Relaxed surfaces of RuO3 (P6322)

Miller indices refer to the conventional cell with roughly a = 4.8 Å, c = 4.4 Å. A slab's termination, or an adsorbate's site, needn't be the most stable one. Unless it was free, the lattice is the bulk crystal's, which may come from another functional.

A (10-10) slab (12 O and 4 Ru atoms), relaxed in RPBE with the first 8 atoms held:
16
Lattice="4.4082 0 0 0 4.8242 0 0 0 21.5576" pbc="T T F"
O 2.474 1.151 5.184
O 4.138 3.673 5.184
Ru 3.306 0 6.128
O 0.024 0.787 7.268
O 2.18 4.037 7.268
Ru 1.102 0 8.832
O 2.204 1.558 8.92
O 0 3.266 8.92
Ru 3.306 2.412 10.138
O 0.01 0.871 10.151
O 2.194 3.953 10.151
O 2.235 1.619 11.772
O 4.377 3.205 11.772
Ru 1.102 2.412 12.882
O 0.274 1.271 13.842
O 1.93 3.553 13.842

A (10-10) slab with C added as an adsorbate (1 C, 24 O and 8 Ru atoms), relaxed in RPBE with the first 16 atoms held:
33
Lattice="4.4082 4.8242 0 -4.4082 4.8242 0 0 0 21.5576" pbc="T T F"
O -0.27 3.673 5.184
O -1.934 5.975 5.184
O 2.474 5.975 5.184
O -0.27 8.497 5.184
Ru -1.102 4.824 6.128
Ru 3.306 4.824 6.128
O 0.024 0.787 7.268
O -2.228 4.037 7.268
O 2.18 4.037 7.268
O 0.024 5.612 7.268
Ru -3.306 4.824 8.832
Ru 1.102 4.824 8.832
O 0 3.266 8.92
O -2.204 6.382 8.92
O 2.204 6.382 8.92
O 0 8.091 8.92
O 2.205 3.971 10.116
O -0.001 5.677 10.116
Ru -1.102 2.412 10.169
Ru -1.102 7.236 10.18
O 0.052 0.784 10.327
O -2.256 4.04 10.327
O -0.13 3.366 11.729
O 2.334 6.282 11.729
O -2.164 6.55 11.739
O -0.04 7.923 11.739
Ru 0.458 1.638 12.069
Ru -2.662 3.187 12.069
O 0.203 1.077 13.635
O -2.407 3.747 13.635
O 2.373 3.126 15.751
O -0.169 6.522 15.751
C -1.102 7.236 15.753

A (10-10) slab with CO added as an adsorbate (1 C, 25 O and 8 Ru atoms), relaxed in RPBE with the first 16 atoms held:
34
Lattice="4.4082 4.8242 0 -4.4082 4.8242 0 0 0 21.5576" pbc="T T F"
O -0.27 3.673 5.184
O -1.934 5.975 5.184
O 2.474 5.975 5.184
O -0.27 8.497 5.184
Ru -1.102 4.824 6.128
Ru 3.306 4.824 6.128
O 0.024 0.787 7.268
O -2.228 4.037 7.268
O 2.18 4.037 7.268
O 0.024 5.612 7.268
Ru -3.306 4.824 8.832
Ru 1.102 4.824 8.832
O 0 3.266 8.92
O -2.204 6.382 8.92
O 2.204 6.382 8.92
O 0 8.091 8.92
O 0.008 0.871 10.147
Ru -1.102 2.412 10.141
O -2.212 3.953 10.147
O 2.196 3.953 10.147
O 0.008 5.695 10.147
Ru -1.102 7.236 10.141
O -0.029 3.204 11.77
O -2.173 6.442 11.771
O 2.233 6.444 11.771
O -0.031 8.029 11.771
Ru 1.101 2.408 12.884
Ru 1.103 7.24 12.884
O 0.271 1.261 13.834
O 1.926 3.546 13.847
O -2.475 3.562 13.836
O 0.277 6.102 13.85
C -0.289 3.883 17.04
O -0.464 4.83 17.649

A (10-10) slab with CO added as an adsorbate (1 C, 25 O and 8 Ru atoms), relaxed in RPBE with the first 16 atoms held:
34
Lattice="4.4082 4.8242 0 -4.4082 4.8242 0 0 0 21.5576" pbc="T T F"
O -0.27 3.673 5.184
O -1.934 5.975 5.184
O 2.474 5.975 5.184
O -0.27 8.497 5.184
Ru -1.102 4.824 6.128
Ru 3.306 4.824 6.128
O 0.024 0.787 7.268
O -2.228 4.037 7.268
O 2.18 4.037 7.268
O 0.024 5.612 7.268
Ru -3.306 4.824 8.832
Ru 1.102 4.824 8.832
O 0 3.266 8.92
O -2.204 6.382 8.92
O 2.204 6.382 8.92
O 0 8.091 8.92
Ru -1.2 2.542 10.089
O 0.008 5.673 10.122
O 2.189 3.931 10.156
Ru -1.111 7.232 10.161
O -2.274 4.032 10.264
O 0.032 0.874 10.389
O -0.13 2.983 11.69
O 2.205 6.322 11.754
O -2.008 6.407 11.753
O 0.008 7.94 11.84
Ru 0.674 1.384 12.137
Ru 1.045 6.976 12.918
O 0.113 0.716 13.575
O 0.177 5.742 13.708
O -2.53 3.155 14.017
O 2.215 3.17 15.375
C 1.888 3.82 16.298
O 1.565 4.469 17.221

A (10-12) slab (30 O and 10 Ru atoms), relaxed in r2SCAN:
40
Lattice="4.7207 0 0 0 9.2571 0 0 0 23.4294" pbc="T T F"
O 2.967 9.071 6.613
O 2.003 2.19 6.901
O 1.581 6.705 6.876
Ru 2.102 8.087 7.672
O 4.061 5.436 7.812
O 0.742 8.988 8.334
Ru 2.27 2.865 8.407
O 1.58 4.472 8.431
O 3.926 3.131 8.913
O 3.118 7.816 9.064
Ru 4.624 5.113 9.389
O 0.707 6.75 9.691
O 1.536 1.998 9.759
Ru 4.666 8.43 10.199
O 3.114 5.454 10.405
O 3.797 0.776 10.457
O 0.769 4.387 10.885
O 1.468 8.965 11.031
Ru 2.312 1.343 11.478
O 2.99 3.053 11.715
O 3.91 7.681 11.715
Ru 2.312 4.762 11.952
O 1.468 6.397 12.399
O 0.769 1.719 12.544
O 3.114 0.651 13.024
O 3.797 5.329 12.972
Ru 4.666 6.932 13.23
O 1.536 4.108 13.671
O 0.707 8.612 13.738
Ru 4.624 0.992 14.041
O 3.118 7.546 14.366
O 3.926 2.974 14.517
O 1.58 1.633 14.998
Ru 2.27 3.24 15.023
O 0.742 6.374 15.095
O 4.061 0.669 15.617
Ru 2.102 7.275 15.758
O 2.003 3.915 16.529
O 1.581 8.658 16.553
O 2.967 6.291 16.816

A (10-12) slab with H added as an adsorbate (1 H, 60 O and 20 Ru atoms), relaxed in r2SCAN with the first 42 atoms held:
81
Lattice="-9.4414 0 0 -4.7207 -9.2571 0 0 0 23.4294" pbc="T T F"
O -6.474 -0.186 5.363
O -1.754 -0.186 5.363
O -7.86 -2.553 5.626
O -3.139 -2.553 5.626
O -12.159 -7.067 5.651
O -7.438 -7.067 5.651
Ru -7.339 -1.17 6.422
Ru -2.618 -1.17 6.422
O -10.101 -3.821 6.562
O -5.38 -3.821 6.562
O -8.699 -0.269 7.084
O -3.978 -0.269 7.084
Ru -11.892 -6.392 7.157
Ru -7.172 -6.392 7.157
O -7.862 -4.785 7.181
O -3.141 -4.785 7.181
O -10.236 -6.126 7.663
O -5.515 -6.126 7.663
O -6.324 -1.441 7.814
O -1.603 -1.441 7.814
Ru -9.538 -4.144 8.139
Ru -4.818 -4.144 8.139
O -8.735 -2.507 8.441
O -4.014 -2.507 8.441
O -12.627 -7.26 8.509
O -7.906 -7.26 8.509
Ru -9.496 -0.827 8.949
Ru -4.775 -0.827 8.949
O -10.365 -8.481 9.207
O -5.644 -8.481 9.207
O -11.048 -3.803 9.155
O -6.328 -3.803 9.155
O -8.673 -4.87 9.635
O -3.952 -4.87 9.635
O -7.974 -0.292 9.781
O -3.253 -0.292 9.781
Ru -11.85 -7.914 10.228
Ru -7.129 -7.914 10.228
O -11.172 -6.205 10.465
O -6.451 -6.205 10.465
O -5.531 -1.576 10.465
O -0.81 -1.576 10.465
Ru -7.143 -4.488 10.709
Ru -2.421 -4.527 10.769
O -8.675 -7.535 11.206
O -3.918 -7.52 11.24
O -3.264 -2.871 11.227
O -7.977 -2.848 11.183
O -10.365 -3.892 11.702
O -5.649 -3.907 11.738
O -11.074 -8.645 11.752
O -6.346 -8.57 11.808
Ru -9.513 -2.299 12.003
Ru -4.793 -2.308 12.004
O -3.046 -5.284 12.492
O -7.887 -5.085 12.452
O -8.807 -0.605 12.507
O -4.195 -0.615 12.641
Ru -4.806 -8.191 12.739
Ru -9.566 -8.119 12.686
O -10.135 -6.208 12.739
O -5.601 -6.368 13.143
O -1.703 -1.71 13.087
O -6.387 -1.733 13.172
O -8.031 -7.553 13.782
Ru -11.597 -6.291 13.8
Ru -7.191 -6.017 13.781
O -4.003 -2.924 13.888
O -8.772 -2.844 13.92
O -12.985 -7.448 13.96
O -10.577 -7.885 14.27
O -5.644 -8.747 14.416
Ru -2.718 -1.892 14.492
Ru -7.396 -1.963 14.565
H -4.973 -8.729 15.114
O -11.508 -5.29 15.121
O -7.24 -5.307 15.296
O -3.407 -0.563 15.252
O -7.868 -0.531 15.318
O -1.825 -2.74 15.638
O -6.552 -2.891 15.684

A (10-12) slab (60 O and 20 Ru atoms), relaxed in r2SCAN with the first 42 atoms held:
80
Lattice="-9.4414 0 0 -4.7207 -9.2571 0 0 0 23.4294" pbc="T T F"
O -6.474 -0.186 5.363
O -1.754 -0.186 5.363
O -7.86 -2.553 5.626
O -3.139 -2.553 5.626
O -12.159 -7.067 5.651
O -7.438 -7.067 5.651
Ru -7.339 -1.17 6.422
Ru -2.618 -1.17 6.422
O -10.101 -3.821 6.562
O -5.38 -3.821 6.562
O -8.699 -0.269 7.084
O -3.978 -0.269 7.084
Ru -11.892 -6.392 7.157
Ru -7.172 -6.392 7.157
O -7.862 -4.785 7.181
O -3.141 -4.785 7.181
O -10.236 -6.126 7.663
O -5.515 -6.126 7.663
O -6.324 -1.441 7.814
O -1.603 -1.441 7.814
Ru -9.538 -4.144 8.139
Ru -4.818 -4.144 8.139
O -8.735 -2.507 8.441
O -4.014 -2.507 8.441
O -12.627 -7.26 8.509
O -7.906 -7.26 8.509
Ru -9.496 -0.827 8.949
Ru -4.775 -0.827 8.949
O -10.365 -8.481 9.207
O -5.644 -8.481 9.207
O -11.048 -3.803 9.155
O -6.328 -3.803 9.155
O -8.673 -4.87 9.635
O -3.952 -4.87 9.635
O -7.974 -0.292 9.781
O -3.253 -0.292 9.781
Ru -11.85 -7.914 10.228
Ru -7.129 -7.914 10.228
O -11.172 -6.205 10.465
O -6.451 -6.205 10.465
O -5.531 -1.576 10.465
O -0.81 -1.576 10.465
Ru -7.139 -4.484 10.698
Ru -2.42 -4.524 10.765
O -8.678 -7.543 11.199
O -3.261 -2.866 11.23
O -7.978 -2.84 11.159
O -3.927 -7.565 11.331
O -10.369 -3.893 11.699
O -5.651 -3.9 11.737
O -11.065 -8.634 11.76
O -6.352 -8.599 11.78
Ru -9.504 -2.309 11.994
Ru -4.792 -2.302 12.002
O -7.894 -5.077 12.43
O -3.032 -5.275 12.509
O -8.782 -0.635 12.525
O -4.18 -0.618 12.641
Ru -9.557 -8.128 12.693
O -10.111 -6.206 12.744
Ru -4.862 -8.234 12.811
O -5.58 -6.306 13.202
O -6.378 -1.725 13.169
O -1.663 -1.72 13.161
O -7.958 -7.57 13.745
Ru -11.579 -6.283 13.791
Ru -7.203 -5.986 13.77
O -8.764 -2.87 13.901
O -4.015 -2.934 13.893
O -12.887 -7.47 13.962
O -5.533 -8.665 14.328
O -10.498 -7.887 14.287
Ru -7.41 -1.953 14.545
Ru -2.71 -1.954 14.532
O -11.472 -5.291 15.121
O -7.36 -5.312 15.294
O -3.306 -0.566 15.265
O -7.902 -0.532 15.288
O -6.572 -2.884 15.67
O -1.859 -2.815 15.697

A (10-12) slab with CH3 added as an adsorbate (1 C, 3 H, 60 O and 20 Ru atoms), relaxed in r2SCAN with the first 42 atoms held:
84
Lattice="-9.4414 0 0 -4.7207 -9.2571 0 0 0 23.4294" pbc="T T F"
O -6.474 -0.186 5.363
O -1.754 -0.186 5.363
O -7.86 -2.553 5.626
O -3.139 -2.553 5.626
O -12.159 -7.067 5.651
O -7.438 -7.067 5.651
Ru -7.339 -1.17 6.422
Ru -2.618 -1.17 6.422
O -10.101 -3.821 6.562
O -5.38 -3.821 6.562
O -8.699 -0.269 7.084
O -3.978 -0.269 7.084
Ru -11.892 -6.392 7.157
Ru -7.172 -6.392 7.157
O -7.862 -4.785 7.181
O -3.141 -4.785 7.181
O -10.236 -6.126 7.663
O -5.515 -6.126 7.663
O -6.324 -1.441 7.814
O -1.603 -1.441 7.814
Ru -9.538 -4.144 8.139
Ru -4.818 -4.144 8.139
O -8.735 -2.507 8.441
O -4.014 -2.507 8.441
O -12.627 -7.26 8.509
O -7.906 -7.26 8.509
Ru -9.496 -0.827 8.949
Ru -4.775 -0.827 8.949
O -10.365 -8.481 9.207
O -5.644 -8.481 9.207
O -11.048 -3.803 9.155
O -6.328 -3.803 9.155
O -8.673 -4.87 9.635
O -3.952 -4.87 9.635
O -7.974 -0.292 9.781
O -3.253 -0.292 9.781
Ru -11.85 -7.914 10.228
Ru -7.129 -7.914 10.228
O -11.172 -6.205 10.465
O -6.451 -6.205 10.465
O -5.531 -1.576 10.465
O -0.81 -1.576 10.465
Ru -7.122 -4.508 10.718
Ru -2.403 -4.492 10.701
O -3.246 -2.856 11.142
O -8.694 -7.54 11.244
O -7.954 -2.872 11.153
O -3.939 -7.488 11.269
O -10.352 -3.911 11.706
O -5.619 -3.949 11.704
O -11.054 -8.597 11.765
O -6.293 -8.548 11.784
Ru -9.474 -2.309 11.991
Ru -4.778 -2.331 11.968
O -3.194 -5.15 12.416
O -8.765 -0.632 12.409
O -7.864 -5.172 12.465
O -4.031 -0.652 12.478
Ru -9.535 -8.267 12.787
Ru -4.77 -8.219 12.764
O -1.628 -1.703 13.041
O -6.309 -1.762 13.117
O -10.244 -6.291 13.238
O -5.524 -6.481 13.515
O -7.806 -7.709 13.577
O -12.614 -7.615 13.766
Ru -11.891 -6 13.774
O -8.74 -2.878 13.809
O -3.945 -2.875 13.842
Ru -7.231 -6.054 13.882
O -10.088 -8.56 14.368
O -5.232 -8.974 14.483
Ru -7.131 -2.543 14.463
Ru -2.593 -1.941 14.47
O -6.317 -4.056 14.594
O -12.098 -5.345 15.302
O -3.155 -0.584 15.284
O -7.828 -5.794 15.43
O -1.705 -2.912 15.522
C -5.207 -8.329 15.726
H -4.393 -7.597 15.774
O -7.205 -1.57 15.827
H -6.15 -7.81 15.928
H -5.045 -9.083 16.498

A (10-12) slab with CH3 added as an adsorbate (1 C, 3 H, 60 O and 20 Ru atoms), relaxed in r2SCAN with the first 42 atoms held:
84
Lattice="-9.4414 0 0 -4.7207 -9.2571 0 0 0 23.4294" pbc="T T F"
O -6.474 -0.186 5.363
O -1.754 -0.186 5.363
O -7.86 -2.553 5.626
O -3.139 -2.553 5.626
O -12.159 -7.067 5.651
O -7.438 -7.067 5.651
Ru -7.339 -1.17 6.422
Ru -2.618 -1.17 6.422
O -10.101 -3.821 6.562
O -5.38 -3.821 6.562
O -8.699 -0.269 7.084
O -3.978 -0.269 7.084
Ru -11.892 -6.392 7.157
Ru -7.172 -6.392 7.157
O -7.862 -4.785 7.181
O -3.141 -4.785 7.181
O -10.236 -6.126 7.663
O -5.515 -6.126 7.663
O -6.324 -1.441 7.814
O -1.603 -1.441 7.814
Ru -9.538 -4.144 8.139
Ru -4.818 -4.144 8.139
O -8.735 -2.507 8.441
O -4.014 -2.507 8.441
O -12.627 -7.26 8.509
O -7.906 -7.26 8.509
Ru -9.496 -0.827 8.949
Ru -4.775 -0.827 8.949
O -10.365 -8.481 9.207
O -5.644 -8.481 9.207
O -11.048 -3.803 9.155
O -6.328 -3.803 9.155
O -8.673 -4.87 9.635
O -3.952 -4.87 9.635
O -7.974 -0.292 9.781
O -3.253 -0.292 9.781
Ru -11.85 -7.914 10.228
Ru -7.129 -7.914 10.228
O -11.172 -6.205 10.465
O -6.451 -6.205 10.465
O -5.531 -1.576 10.465
O -0.81 -1.576 10.465
Ru -7.125 -4.471 10.71
Ru -2.42 -4.531 10.768
O -8.661 -7.52 11.216
O -7.963 -2.862 11.165
O -3.277 -2.867 11.161
O -3.919 -7.5 11.295
O -11.079 -8.668 11.735
O -10.349 -3.918 11.669
O -6.347 -8.58 11.793
O -5.638 -3.869 11.813
Ru -9.516 -2.313 11.974
Ru -4.721 -2.298 12.066
O -7.901 -5.095 12.419
O -3.08 -5.297 12.482
O -8.774 -0.636 12.536
O -4.205 -0.577 12.592
Ru -9.599 -8.102 12.675
O -10.176 -6.215 12.742
Ru -4.816 -8.223 12.761
O -1.758 -1.73 12.833
O -5.667 -6.445 13.267
O -6.305 -1.767 13.447
Ru -11.639 -6.301 13.804
Ru -7.262 -5.984 13.799
O -8.817 -2.884 13.848
O -3.7 -2.809 13.834
O -8.108 -7.523 13.854
O -13.059 -7.449 13.994
O -10.646 -7.904 14.252
O -5.875 -9.013 14.354
Ru -2.209 -1.195 14.463
H -5.092 -4.104 14.618
Ru -7.582 -1.896 14.613
C -4.383 -3.343 14.944
O -11.506 -5.295 15.12
O -3.606 -0.551 15.168
O -8.113 -0.433 15.237
O -7.316 -5.201 15.278
H -4.907 -2.567 15.503
H -3.653 -3.798 15.615
O -1.467 -2.208 15.59
O -7.039 -2.755 15.957

A (10-12) slab with H added as an adsorbate (1 H, 60 O and 20 Ru atoms), relaxed in r2SCAN with the first 42 atoms held:
81
Lattice="-9.4414 0 0 -4.7207 -9.2571 0 0 0 23.4294" pbc="T T F"
O -6.474 -0.186 5.363
O -1.754 -0.186 5.363
O -7.86 -2.553 5.626
O -3.139 -2.553 5.626
O -12.159 -7.067 5.651
O -7.438 -7.067 5.651
Ru -7.339 -1.17 6.422
Ru -2.618 -1.17 6.422
O -10.101 -3.821 6.562
O -5.38 -3.821 6.562
O -8.699 -0.269 7.084
O -3.978 -0.269 7.084
Ru -11.892 -6.392 7.157
Ru -7.172 -6.392 7.157
O -7.862 -4.785 7.181
O -3.141 -4.785 7.181
O -10.236 -6.126 7.663
O -5.515 -6.126 7.663
O -6.324 -1.441 7.814
O -1.603 -1.441 7.814
Ru -9.538 -4.144 8.139
Ru -4.818 -4.144 8.139
O -8.735 -2.507 8.441
O -4.014 -2.507 8.441
O -12.627 -7.26 8.509
O -7.906 -7.26 8.509
Ru -9.496 -0.827 8.949
Ru -4.775 -0.827 8.949
O -10.365 -8.481 9.207
O -5.644 -8.481 9.207
O -11.048 -3.803 9.155
O -6.328 -3.803 9.155
O -8.673 -4.87 9.635
O -3.952 -4.87 9.635
O -7.974 -0.292 9.781
O -3.253 -0.292 9.781
Ru -11.85 -7.914 10.228
Ru -7.129 -7.914 10.228
O -11.172 -6.205 10.465
O -6.451 -6.205 10.465
O -5.531 -1.576 10.465
O -0.81 -1.576 10.465
Ru -7.121 -4.499 10.717
Ru -2.402 -4.501 10.699
O -7.978 -2.873 11.143
O -3.24 -2.86 11.137
O -8.708 -7.537 11.237
O -3.94 -7.508 11.335
O -10.35 -3.965 11.71
O -5.619 -3.943 11.703
O -11.063 -8.619 11.779
O -6.313 -8.55 11.768
Ru -9.519 -2.356 11.98
Ru -4.766 -2.331 11.973
H -7.697 -0.485 12.2
O -3.189 -5.159 12.415
O -8.633 -0.612 12.448
O -7.884 -5.14 12.464
O -4.006 -0.646 12.464
Ru -9.511 -8.272 12.786
Ru -4.84 -8.101 12.844
O -1.589 -1.69 13.046
O -6.287 -1.764 13.123
O -10.218 -6.269 13.273
O -5.539 -6.35 13.483
O -7.788 -7.693 13.561
O -12.589 -7.569 13.825
Ru -11.861 -5.97 13.788
O -8.755 -2.874 13.778
O -3.922 -2.855 13.838
Ru -7.275 -6.018 13.889
O -5.271 -8.835 14.308
O -10.072 -8.553 14.363
Ru -7.162 -2.516 14.469
Ru -2.563 -1.929 14.485
O -6.363 -4.03 14.643
O -12.105 -5.253 15.277
O -3.114 -0.545 15.257
O -7.852 -5.803 15.447
O -1.673 -2.901 15.531
O -7.275 -1.509 15.799

A (10-12) slab (60 O and 20 Ru atoms), relaxed in r2SCAN with the first 42 atoms held:
80
Lattice="-9.4414 0 0 -4.7207 -9.2571 0 0 0 23.4294" pbc="T T F"
O -6.474 -0.186 5.363
O -1.754 -0.186 5.363
O -7.86 -2.553 5.626
O -3.139 -2.553 5.626
O -12.159 -7.067 5.651
O -7.438 -7.067 5.651
Ru -7.339 -1.17 6.422
Ru -2.618 -1.17 6.422
O -10.101 -3.821 6.562
O -5.38 -3.821 6.562
O -8.699 -0.269 7.084
O -3.978 -0.269 7.084
Ru -11.892 -6.392 7.157
Ru -7.172 -6.392 7.157
O -7.862 -4.785 7.181
O -3.141 -4.785 7.181
O -10.236 -6.126 7.663
O -5.515 -6.126 7.663
O -6.324 -1.441 7.814
O -1.603 -1.441 7.814
Ru -9.538 -4.144 8.139
Ru -4.818 -4.144 8.139
O -8.735 -2.507 8.441
O -4.014 -2.507 8.441
O -12.627 -7.26 8.509
O -7.906 -7.26 8.509
Ru -9.496 -0.827 8.949
Ru -4.775 -0.827 8.949
O -10.365 -8.481 9.207
O -5.644 -8.481 9.207
O -11.048 -3.803 9.155
O -6.328 -3.803 9.155
O -8.673 -4.87 9.635
O -3.952 -4.87 9.635
O -7.974 -0.292 9.781
O -3.253 -0.292 9.781
Ru -11.85 -7.914 10.228
Ru -7.129 -7.914 10.228
O -11.172 -6.205 10.465
O -6.451 -6.205 10.465
O -5.531 -1.576 10.465
O -0.81 -1.576 10.465
Ru -7.121 -4.504 10.716
Ru -2.403 -4.494 10.704
O -7.964 -2.87 11.14
O -3.244 -2.858 11.147
O -8.688 -7.53 11.244
O -3.943 -7.521 11.309
O -10.361 -3.922 11.713
O -5.625 -3.942 11.704
O -11.039 -8.593 11.765
O -6.315 -8.597 11.769
Ru -9.476 -2.322 11.989
Ru -4.777 -2.326 11.969
O -3.193 -5.165 12.419
O -8.723 -0.634 12.393
O -7.901 -5.154 12.46
O -4.008 -0.644 12.458
Ru -9.522 -8.274 12.781
Ru -4.809 -8.281 12.798
O -6.294 -1.744 13.112
O -1.589 -1.702 13.095
O -10.246 -6.28 13.265
O -5.534 -6.354 13.433
O -7.803 -7.675 13.588
O -12.574 -7.647 13.773
Ru -11.901 -6.03 13.772
O -3.942 -2.871 13.836
O -8.731 -2.847 13.809
Ru -7.22 -6.026 13.863
O -5.315 -8.72 14.365
O -10.065 -8.568 14.364
Ru -7.122 -2.508 14.467
Ru -2.584 -1.972 14.502
O -6.315 -4.021 14.61
O -12.156 -5.339 15.273
O -3.113 -0.588 15.287
O -7.823 -5.757 15.405
O -1.725 -2.96 15.559
O -7.197 -1.512 15.809

A (10-10) slab with O added as an adsorbate (25 O and 8 Ru atoms), relaxed in RPBE with the first 16 atoms held:
33
Lattice="4.4082 4.8242 0 -4.4082 4.8242 0 0 0 21.5576" pbc="T T F"
O -0.27 3.673 5.184
O -1.934 5.975 5.184
O 2.474 5.975 5.184
O -0.27 8.497 5.184
Ru -1.102 4.824 6.128
Ru 3.306 4.824 6.128
O 0.024 0.787 7.268
O -2.228 4.037 7.268
O 2.18 4.037 7.268
O 0.024 5.612 7.268
Ru -3.306 4.824 8.832
Ru 1.102 4.824 8.832
O 0 3.266 8.92
O -2.204 6.382 8.92
O 2.204 6.382 8.92
O 0 8.091 8.92
O 0.016 0.836 10.123
Ru -1.098 2.412 10.127
O -2.223 3.991 10.123
Ru -1.093 7.241 10.085
O 2.161 3.929 10.17
O 0.01 5.695 10.173
O -1.103 2.417 11.828
O -0.481 7.728 11.96
O 0.636 5.669 13.552
Ru -0.101 7.204 13.617
O 0.95 8.333 14.345
O -1.563 7.12 14.497
O -0.639 1.659 15.505
O 0.269 4.028 16.655
Ru -0.293 2.451 16.973
O 0.903 1.581 17.819
O -1.708 2.534 17.917

A (10-10) slab with O added as an adsorbate (25 O and 8 Ru atoms), relaxed in RPBE with the first 16 atoms held:
33
Lattice="4.4082 4.8242 0 -4.4082 4.8242 0 0 0 21.5576" pbc="T T F"
O -0.27 3.673 5.184
O -1.934 5.975 5.184
O 2.474 5.975 5.184
O -0.27 8.497 5.184
Ru -1.102 4.824 6.128
Ru 3.306 4.824 6.128
O 0.024 0.787 7.268
O -2.228 4.037 7.268
O 2.18 4.037 7.268
O 0.024 5.612 7.268
Ru -3.306 4.824 8.832
Ru 1.102 4.824 8.832
O 0 3.266 8.92
O -2.204 6.382 8.92
O 2.204 6.382 8.92
O 0 8.091 8.92
O -0.027 0.818 10.134
O -2.177 4.006 10.134
O 2.189 3.959 10.11
O 0.015 5.69 10.11
Ru -1.102 2.412 10.204
Ru -1.102 7.236 10.172
O -2.07 6.371 11.62
O -0.134 8.101 11.62
O 0.135 2.988 11.655
O 2.069 6.66 11.655
Ru 0.987 1.837 12.865
Ru 1.217 7.811 12.865
O -3.306 4.824 13.399
O -0.805 1.797 13.738
O -1.399 3.027 13.738
O 1.784 2.728 14.052
O 0.42 6.92 14.052

A (10-10) slab with Cl added as an adsorbate (1 Cl, 24 O and 8 Ru atoms), relaxed in RPBE with the first 16 atoms held:
33
Lattice="4.4082 4.8242 0 -4.4082 4.8242 0 0 0 21.5576" pbc="T T F"
O -0.27 3.673 5.184
O -1.934 5.975 5.184
O 2.474 5.975 5.184
O -0.27 8.497 5.184
Ru -1.102 4.824 6.128
Ru 3.306 4.824 6.128
O 0.024 0.787 7.268
O -2.228 4.037 7.268
O 2.18 4.037 7.268
O 0.024 5.612 7.268
Ru -3.306 4.824 8.832
Ru 1.102 4.824 8.832
O 0 3.266 8.92
O -2.204 6.382 8.92
O 2.204 6.382 8.92
O 0 8.091 8.92
O 0.012 0.87 10.13
O -2.192 3.991 10.125
O 0.015 5.682 10.143
Ru -1.16 2.39 10.16
O 2.188 3.936 10.151
Ru -1.062 7.245 10.184
O 2.276 6.531 11.565
O 0.048 3.225 11.728
O -0.013 7.959 11.681
O -2.132 6.406 11.886
Ru 0.916 2.17 12.839
Ru 1.082 7.268 13.033
O -0.088 0.896 13.331
O -2.135 3.59 13.456
O 0.969 5.663 13.548
O 1.437 3.055 14.184
Cl -0.221 7.897 14.867

A (10-10) slab with Cl added as an adsorbate (1 Cl, 24 O and 8 Ru atoms), relaxed in RPBE with the first 16 atoms held:
33
Lattice="4.4082 4.8242 0 -4.4082 4.8242 0 0 0 21.5576" pbc="T T F"
O -0.27 3.673 5.184
O -1.934 5.975 5.184
O 2.474 5.975 5.184
O -0.27 8.497 5.184
Ru -1.102 4.824 6.128
Ru 3.306 4.824 6.128
O 0.024 0.787 7.268
O -2.228 4.037 7.268
O 2.18 4.037 7.268
O 0.024 5.612 7.268
Ru -3.306 4.824 8.832
Ru 1.102 4.824 8.832
O 0 3.266 8.92
O -2.204 6.382 8.92
O 2.204 6.382 8.92
O 0 8.091 8.92
Ru -1.15 2.497 10.093
O 0.008 5.676 10.118
Ru -1.115 7.218 10.144
O 2.189 3.923 10.154
O -2.253 3.994 10.223
O 0.091 0.939 10.41
O -0.186 3.084 11.709
O -1.995 6.298 11.735
O 2.155 6.342 11.687
O -0.036 7.935 11.833
Ru 0.749 1.644 12.359
Ru 1.065 7.032 12.881
O -0.098 0.552 13.335
O 0.248 5.811 13.735
O 1.196 2.822 13.829
O -2.494 3.248 13.928
Cl -2.376 7.004 15.149

A (10-10) slab (24 O and 8 Ru atoms), relaxed in RPBE with the first 16 atoms held:
32
Lattice="4.4082 4.8242 0 -4.4082 4.8242 0 0 0 21.5576" pbc="T T F"
O -0.27 3.673 5.184
O -1.934 5.975 5.184
O 2.474 5.975 5.184
O -0.27 8.497 5.184
Ru -1.102 4.824 6.128
Ru 3.306 4.824 6.128
O 0.024 0.787 7.268
O -2.228 4.037 7.268
O 2.18 4.037 7.268
O 0.024 5.612 7.268
Ru -3.306 4.824 8.832
Ru 1.102 4.824 8.832
O 0 3.266 8.92
O -2.204 6.382 8.92
O 2.204 6.382 8.92
O 0 8.091 8.92
O 0.008 0.871 10.149
Ru -1.102 2.412 10.141
O -2.211 3.954 10.146
O 2.197 3.954 10.145
O 0.008 5.695 10.148
Ru -1.102 7.236 10.14
O -0.029 3.206 11.769
O -2.173 6.443 11.772
O 2.232 6.446 11.772
O -0.033 8.031 11.771
Ru 1.096 2.404 12.883
Ru 1.096 7.236 12.884
O 0.263 1.254 13.827
O -2.487 3.551 13.847
O 0.268 6.091 13.837
O 1.919 3.537 13.855
